Relaxed crystal structures

Na7Y2(P3O10)(P2O7)2 (P2/c), relaxed in r2SCAN:
{"group": "P2/c", "cell": {"a": 16.143, "b": 5.386, "c": 12.289, "beta": 97.67}, "sites": [["Na", "2e", 0, 0.2206, 0.25], ["Na", "4g", 0.094, 0.355, 0.9641], ["Na", "4g", 0.3641, 0.337, 0.1103], ["Na", "4g", 0.4369, 0.2026, 0.4852], ["Y", "4g", 0.2255, 0.1512, 0.3144], ["P", "2f", 0.5, 0.9219, 0.25], ["P", "4g", 0.1099, 0.3437, 0.697], ["P", "4g", 0.2226, 0.1292, 0.5561], ["P", "4g", 0.37, 0.3655, 0.8431], ["O", "4g", 0.0349, 0.443, 0.624], ["O", "4g", 0.106, 0.0763, 0.7355], ["O", "4g", 0.1368, 0.4778, 0.2923], ["O", "4g", 0.1543, 0.0479, 0.4648], ["O", "4g", 0.1865, 0.3555, 0.6224], ["O", "4g", 0.2501, 0.0776, 0.1365], ["O", "4g", 0.2922, 0.2496, 0.5023], ["O", "4g", 0.2985, 0.1868, 0.8487], ["O", "4g", 0.34, 0.3837, 0.2958], ["O", "4g", 0.4226, 0.2657, 0.7469], ["O", "4g", 0.428, 0.3761, 0.9491], ["O", "4g", 0.4846, 0.0597, 0.1438]]}

Na2BaMg(PO4)2 (P-3), relaxed in r2SCAN:
{"group": "P-3", "cell": {"a": 5.299, "c": 6.966}, "sites": [["Ba", "1a", 0, 0, 0], ["Mg", "1b", 0, 0, 0.5], ["Na", "2d", "1/3", "2/3", 0.6796], ["P", "2d", "1/3", "2/3", 0.2436], ["O", "2d", "1/3", "2/3", 0.0246], ["O", "6g", 0.2284, 0.8719, 0.3219]]}

Na2SrMg(PO4)2 (C2/c), relaxed in r2SCAN:
{"group": "C2/c", "cell": {"a": 9.069, "b": 5.297, "c": 13.475, "beta": 90.06}, "sites": [["Na", "8f", 0.1674, 0.4768, 0.0889], ["Sr", "4e", 0, 0.9409, 0.25], ["Mg", "4a", 0, 0, 0], ["P", "8f", 0.1672, 0.4799, 0.3671], ["O", "8f", 0.0713, 0.2463, 0.3907], ["O", "8f", 0.1011, 0.2878, 0.9212], ["O", "8f", 0.1725, 0.4674, 0.7562], ["O", "8f", 0.1764, 0.0647, 0.5911]]}

Na8Ba3SrMg4(PO4)8 (P-3), relaxed in r2SCAN:
{"group": "P-3", "cell": {"a": 10.583, "c": 6.906}, "sites": [["Sr", "1a", 0, 0, 0], ["Ba", "3e", 0.5, 0, 0], ["Mg", "1b", 0, 0, 0.5], ["Mg", "3f", 0.5, 0, 0.5], ["Na", "2d", "1/3", "2/3", 0.3216], ["Na", "6g", 0.1675, 0.3325, 0.6784], ["P", "2d", "1/3", "2/3", 0.7562], ["P", "6g", 0.1664, 0.3313, 0.2392], ["O", "2d", "1/3", "2/3", 0.977], ["O", "6g", 0.1683, 0.3335, 0.0186], ["O", "6g", 0.1118, 0.4318, 0.3204], ["O", "6g", 0.6136, 0.4353, 0.3233], ["O", "6g", 0.1098, 0.9356, 0.3127], ["O", "6g", 0.6149, 0.9361, 0.3213]]}

Na8Ba3SrMg4(PO4)8 (P-3), relaxed in PBEsol:
{"group": "P-3", "cell": {"a": 10.58, "c": 6.908}, "sites": [["Sr", "1a", 0, 0, 0], ["Ba", "3e", 0.5, 0, 0], ["Mg", "1b", 0, 0, 0.5], ["Mg", "3f", 0.5, 0, 0.5], ["Na", "2d", "1/3", "2/3", 0.3206], ["Na", "6g", 0.1676, 0.3328, 0.6793], ["P", "2d", "1/3", "2/3", 0.7584], ["P", "6g", 0.1665, 0.3316, 0.2374], ["O", "2d", "1/3", "2/3", 0.98], ["O", "6g", 0.1687, 0.3342, 0.016], ["O", "6g", 0.111, 0.4322, 0.319], ["O", "6g", 0.6126, 0.4354, 0.3214], ["O", "6g", 0.1092, 0.9359, 0.3109], ["O", "6g", 0.6141, 0.9362, 0.32]]}

Na8Ba3SrMg4(PO4)8 (P-1), relaxed in r2SCAN:
{"group": "P-1", "cell": {"a": 10.586, "b": 10.586, "c": 8.7, "alpha": 107.72, "beta": 52.51, "gamma": 120.01}, "sites": [["Sr", "1a", 0, 0, 0], ["Ba", "1d", 0.5, 0, 0], ["Ba", "1c", 0, 0.5, 0], ["Ba", "1e", 0.5, 0.5, 0], ["Mg", "2i", 0.7523, -0.0006, 0.4952], ["Mg", "2i", 0.749, 0.4995, 0.5], ["Na", "2i", 0.8282, 0.3341, 0.6783], ["Na", "2i", 0.3276, 0.3315, 0.6786], ["Na", "2i", 0.8295, 0.8349, 0.6785], ["Na", "2i", 0.3246, 0.8329, 0.6785], ["P", "2i", 0.0473, 0.3318, 0.2391], ["P", "2i", 0.5443, 0.3329, 0.2439], ["P", "2i", 0.0458, 0.8332, 0.239], ["P", "2i", 0.5484, 0.8354, 0.2391], ["O", "2i", 0.1606, 0.3358, 0.0184], ["O", "2i", 0.6537, 0.3316, 0.023], ["O", "2i", 0.1589, 0.8304, 0.0185], ["O", "2i", 0.6545, 0.8355, 0.0185], ["O", "2i", 0.95, 0.4309, 0.3219], ["O", "2i", 0.4531, 0.436, 0.3222], ["O", "2i", 0.9552, 0.9352, 0.3076], ["O", "2i", 0.4519, 0.9357, 0.325], ["O", "2i", 0.9103, 0.1739, 0.3096], ["O", "2i", 0.4012, 0.1784, 0.326], ["O", "2i", 0.9034, 0.6786, 0.3213], ["O", "2i", 0.4081, 0.6802, 0.3205], ["O", "2i", 0.1599, 0.3859, 0.3226], ["O", "2i", 0.6606, 0.3857, 0.322], ["O", "2i", 0.1571, 0.8888, 0.3249], ["O", "2i", 0.6717, 0.8908, 0.3084]]}

KNa7Ba4Mg4(PO4)8 (P1), relaxed in r2SCAN:
{"group": "P1", "cell": {"a": 10.647, "b": 10.647, "c": 8.795, "alpha": 107.6, "beta": 52.75, "gamma": 119.99}, "sites": [["Ba", "1a", 0, 0, 0], ["Ba", "1a", 0.496, 0.0036, 0.0015], ["Ba", "1a", -0.0051, 0.4969, -0.0005], ["Ba", "1a", 0.5042, 0.5072, -0.0003], ["Mg", "1a", 0.7481, -0.0005, 0.4995], ["Mg", "1a", 0.7475, 0.5022, 0.4996], ["Mg", "1a", 0.2482, 0.0019, 0.5004], ["Mg", "1a", 0.2519, 0.504, 0.4996], ["K", "1a", 0.8306, 0.3343, 0.6695], ["Na", "1a", 0.3275, 0.3357, 0.6808], ["Na", "1a", 0.8237, 0.8379, 0.6811], ["Na", "1a", 0.3249, 0.8335, 0.6811], ["Na", "1a", 0.1719, 0.6658, 0.3178], ["Na", "1a", 0.6746, 0.6715, 0.319], ["Na", "1a", 0.168, 0.168, 0.319], ["Na", "1a", 0.6767, 0.1685, 0.3187], ["P", "1a", 0.0485, 0.3354, 0.2369], ["P", "1a", 0.538, 0.3352, 0.2519], ["P", "1a", 0.0431, 0.8321, 0.2429], ["P", "1a", 0.5448, 0.8379, 0.2429], ["P", "1a", 0.9591, 0.6725, 0.7545], ["P", "1a", 0.452, 0.6687, 0.7594], ["P", "1a", 0.9536, 0.164, 0.7569], ["P", "1a", 0.4502, 0.1691, 0.7572], ["O", "1a", 0.1558, 0.3352, 0.0195], ["O", "1a", 0.6468, 0.3345, 0.0346], ["O", "1a", 0.154, 0.8348, 0.0249], ["O", "1a", 0.6536, 0.8361, 0.0249], ["O", "1a", 0.8446, 0.6688, 0.9727], ["O", "1a", 0.3449, 0.6684, 0.9774], ["O", "1a", 0.8459, 0.1711, 0.9748], ["O", "1a", 0.3429, 0.1651, 0.9752], ["O", "1a", 0.9465, 0.4292, 0.3174], ["O", "1a", 0.4506, 0.4399, 0.3269], ["O", "1a", 0.9458, 0.9295, 0.3225], ["O", "1a", 0.452, 0.9385, 0.3189], ["O", "1a", 0.9152, 0.1795, 0.3167], ["O", "1a", 0.3951, 0.1813, 0.3294], ["O", "1a", 0.9056, 0.6759, 0.3169], ["O", "1a", 0.4062, 0.6835, 0.3228], ["O", "1a", 0.1662, 0.3971, 0.3143], ["O", "1a", 0.6537, 0.3862, 0.3288], ["O", "1a", 0.1573, 0.8872, 0.3232], ["O", "1a", 0.6612, 0.8936, 0.3207], ["O", "1a", 0.0632, 0.582, 0.6791], ["O", "1a", 0.5548, 0.5761, 0.6789], ["O", "1a", 0.051, 0.0687, 0.6852], ["O", "1a", 0.5556, 0.0776, 0.6732], ["O", "1a", 0.0923, 0.8283, 0.6802], ["O", "1a", 0.5835, 0.8248, 0.6813], ["O", "1a", 0.0882, 0.3183, 0.6718], ["O", "1a", 0.5763, 0.3268, 0.6843], ["O", "1a", 0.846, 0.6117, 0.6714], ["O", "1a", 0.3335, 0.6067, 0.6837], ["O", "1a", 0.8349, 0.0951, 0.6803], ["O", "1a", 0.3329, 0.1073, 0.6807]]}

Na8Ba4Mg3Zn(PO4)8 (P-1), relaxed in r2SCAN:
{"group": "P-1", "cell": {"a": 10.602, "b": 10.602, "c": 8.758, "alpha": 107.62, "beta": 52.75, "gamma": 120}, "sites": [["Zn", "1a", 0, 0, 0], ["Mg", "1d", 0.5, 0, 0], ["Mg", "1c", 0, 0.5, 0], ["Mg", "1e", 0.5, 0.5, 0], ["Ba", "2i", 0.2486, 0.0004, 0.501], ["Ba", "2i", 0.2516, 0.5022, 0.5], ["Na", "2i", 0.0774, 0.3346, 0.1795], ["Na", "2i", 0.5764, 0.3329, 0.1799], ["Na", "2i", 0.0783, 0.8331, 0.1795], ["Na", "2i", 0.5755, 0.8328, 0.1794], ["P", "2i", 0.2942, 0.3339, 0.7439], ["P", "2i", 0.7955, 0.3334, 0.743], ["P", "2i", 0.296, 0.8341, 0.7434], ["P", "2i", 0.7941, 0.8319, 0.7433], ["O", "2i", 0.4055, 0.3349, 0.5251], ["O", "2i", 0.9045, 0.3334, 0.5242], ["O", "2i", 0.4045, 0.8318, 0.5245], ["O", "2i", 0.903, 0.8332, 0.5245], ["O", "2i", 0.2046, 0.438, 0.8215], ["O", "2i", 0.7021, 0.4346, 0.8217], ["O", "2i", 0.2087, 0.9398, 0.8181], ["O", "2i", 0.7031, 0.9352, 0.8243], ["O", "2i", 0.1502, 0.1786, 0.8194], ["O", "2i", 0.6552, 0.1781, 0.8214], ["O", "2i", 0.152, 0.6803, 0.8246], ["O", "2i", 0.652, 0.6767, 0.8203], ["O", "2i", 0.4076, 0.3835, 0.8247], ["O", "2i", 0.9122, 0.3876, 0.8206], ["O", "2i", 0.4121, 0.8858, 0.8211], ["O", "2i", 0.9115, 0.8816, 0.8192]]}

Na7Ba4CaMg4SiO4(PO4)7 (P1), relaxed in r2SCAN:
{"group": "P1", "cell": {"a": 10.643, "b": 10.643, "c": 8.749, "alpha": 107.68, "beta": 52.57, "gamma": 120}, "sites": [["Ba", "1a", 0, 0, 0], ["Ba", "1a", 0.5042, -0.0033, 0.002], ["Ba", "1a", 0.0067, 0.5071, 0.0034], ["Ba", "1a", 0.494, 0.4928, 0.0035], ["Mg", "1a", 0.7509, -0.0063, 0.4974], ["Mg", "1a", 0.7502, 0.501, 0.4943], ["Mg", "1a", 0.2584, 0.0018, 0.4917], ["Mg", "1a", 0.261, 0.5002, 0.4945], ["Ca", "1a", 0.8352, 0.3358, 0.6707], ["Na", "1a", 0.338, 0.33, 0.6545], ["Na", "1a", 0.8338, 0.83, 0.6772], ["Na", "1a", 0.3283, 0.8344, 0.6772], ["Na", "1a", 0.1797, 0.6721, 0.3183], ["Na", "1a", 0.6714, 0.6528, 0.3166], ["Na", "1a", 0.1933, 0.1699, 0.3164], ["Na", "1a", 0.6652, 0.1696, 0.3163], ["P", "1a", 0.0411, 0.3309, 0.2476], ["Si", "1a", 0.5578, 0.3332, 0.2266], ["P", "1a", 0.0493, 0.838, 0.243], ["P", "1a", 0.5476, 0.8279, 0.2428], ["P", "1a", 0.9565, 0.6666, 0.7575], ["P", "1a", 0.4597, 0.6663, 0.7544], ["P", "1a", 0.9576, 0.167, 0.7565], ["P", "1a", 0.4556, 0.1633, 0.7569], ["O", "1a", 0.152, 0.3312, 0.0291], ["O", "1a", 0.6734, 0.3346, -0.0083], ["O", "1a", 0.1558, 0.8336, 0.0234], ["O", "1a", 0.6596, 0.8308, 0.0231], ["O", "1a", 0.8538, 0.6709, 0.9758], ["O", "1a", 0.3477, 0.6664, 0.9742], ["O", "1a", 0.8461, 0.1584, 0.975], ["O", "1a", 0.3449, 0.1678, 0.9756], ["O", "1a", 0.9578, 0.4403, 0.3302], ["O", "1a", 0.4476, 0.4301, 0.3147], ["O", "1a", 0.9633, 0.9443, 0.3185], ["O", "1a", 0.4555, 0.9296, 0.3244], ["O", "1a", 0.8904, 0.1794, 0.3307], ["O", "1a", 0.4191, 0.169, 0.3101], ["O", "1a", 0.9053, 0.686, 0.3288], ["O", "1a", 0.4039, 0.6734, 0.3173], ["O", "1a", 0.1476, 0.3748, 0.3354], ["O", "1a", 0.6816, 0.3987, 0.3082], ["O", "1a", 0.1663, 0.8881, 0.3182], ["O", "1a", 0.6607, 0.8763, 0.3233], ["O", "1a", 0.0522, 0.5662, 0.6763], ["O", "1a", 0.5461, 0.5605, 0.679], ["O", "1a", 0.0565, 0.0703, 0.6692], ["O", "1a", 0.5501, 0.0642, 0.6839], ["O", "1a", 0.0933, 0.8198, 0.6724], ["O", "1a", 0.605, 0.8199, 0.6767], ["O", "1a", 0.09, 0.3252, 0.6864], ["O", "1a", 0.6003, 0.3173, 0.6732], ["O", "1a", 0.8349, 0.602, 0.6844], ["O", "1a", 0.3472, 0.6178, 0.6734], ["O", "1a", 0.8428, 0.1167, 0.6764], ["O", "1a", 0.3423, 0.1084, 0.676]]}

KNa7Ba4Mg4(PO4)8 (P1), relaxed in r2SCAN:
{"group": "P1", "cell": {"a": 10.645, "b": 9.221, "c": 8.794, "alpha": 90, "beta": 52.77, "gamma": 90}, "sites": [["Ba", "1a", 0, 0, 0], ["Ba", "1a", 0.4967, 0.0122, 0.0019], ["Ba", "1a", 0.251, 0.5059, -0.0016], ["Ba", "1a", 0.7482, 0.5064, -0.0016], ["Mg", "1a", 0.7495, 0.0048, 0.4984], ["Mg", "1a", 0.2487, 0.0042, 0.5015], ["Mg", "1a", 0.0017, 0.5085, 0.4987], ["Mg", "1a", 0.4967, 0.5069, 0.4985], ["K", "1a", 0.6646, 0.3404, 0.6688], ["Na", "1a", 0.1607, 0.3355, 0.681], ["Na", "1a", 0.9032, 0.84, 0.6825], ["Na", "1a", 0.4112, 0.8429, 0.6798], ["Na", "1a", 0.3384, 0.6743, 0.3184], ["Na", "1a", 0.8424, 0.6701, 0.3165], ["Na", "1a", 0.0866, 0.1722, 0.32], ["Na", "1a", 0.5922, 0.174, 0.3173], ["P", "1a", 0.8808, 0.3393, 0.2365], ["P", "1a", 0.3727, 0.3394, 0.2511], ["P", "1a", 0.1291, 0.8392, 0.2419], ["P", "1a", 0.6265, 0.8393, 0.2434], ["P", "1a", 0.1214, 0.672, 0.756], ["P", "1a", 0.6203, 0.6771, 0.7558], ["P", "1a", 0.8733, 0.1691, 0.7566], ["P", "1a", 0.3671, 0.1724, 0.757], ["O", "1a", 0.9895, 0.34, 0.0192], ["O", "1a", 0.4795, 0.3358, 0.0338], ["O", "1a", 0.2382, 0.8418, 0.0238], ["O", "1a", 0.7363, 0.839, 0.0254], ["O", "1a", 0.0127, 0.6739, 0.9743], ["O", "1a", 0.5109, 0.6688, 0.9734], ["O", "1a", 0.7608, 0.1743, 0.9745], ["O", "1a", 0.2625, 0.1722, 0.975], ["O", "1a", 0.7338, 0.436, 0.3158], ["O", "1a", 0.2315, 0.442, 0.3268], ["O", "1a", 0.9823, 0.9355, 0.322], ["O", "1a", 0.4843, 0.9414, 0.3199], ["O", "1a", 0.8228, 0.1835, 0.3152], ["O", "1a", 0.3084, 0.1859, 0.3325], ["O", "1a", 0.0718, 0.6831, 0.3161], ["O", "1a", 0.5632, 0.6845, 0.3208], ["O", "1a", 0.9672, 0.3981, 0.3162], ["O", "1a", 0.4656, 0.3939, 0.3228], ["O", "1a", 0.2161, 0.8959, 0.321], ["O", "1a", 0.7147, 0.8921, 0.3228], ["O", "1a", 0.2645, 0.5719, 0.6792], ["O", "1a", 0.7744, 0.592, 0.6738], ["O", "1a", 0.0183, 0.0735, 0.6854], ["O", "1a", 0.5184, 0.0819, 0.6742], ["O", "1a", 0.1844, 0.8259, 0.6758], ["O", "1a", 0.6671, 0.8351, 0.6865], ["O", "1a", 0.9304, 0.3244, 0.6743], ["O", "1a", 0.415, 0.3287, 0.6791], ["O", "1a", 0.0314, 0.617, 0.6802], ["O", "1a", 0.5379, 0.6137, 0.6734], ["O", "1a", 0.7908, 0.102, 0.6769], ["O", "1a", 0.2796, 0.1068, 0.6838]]}
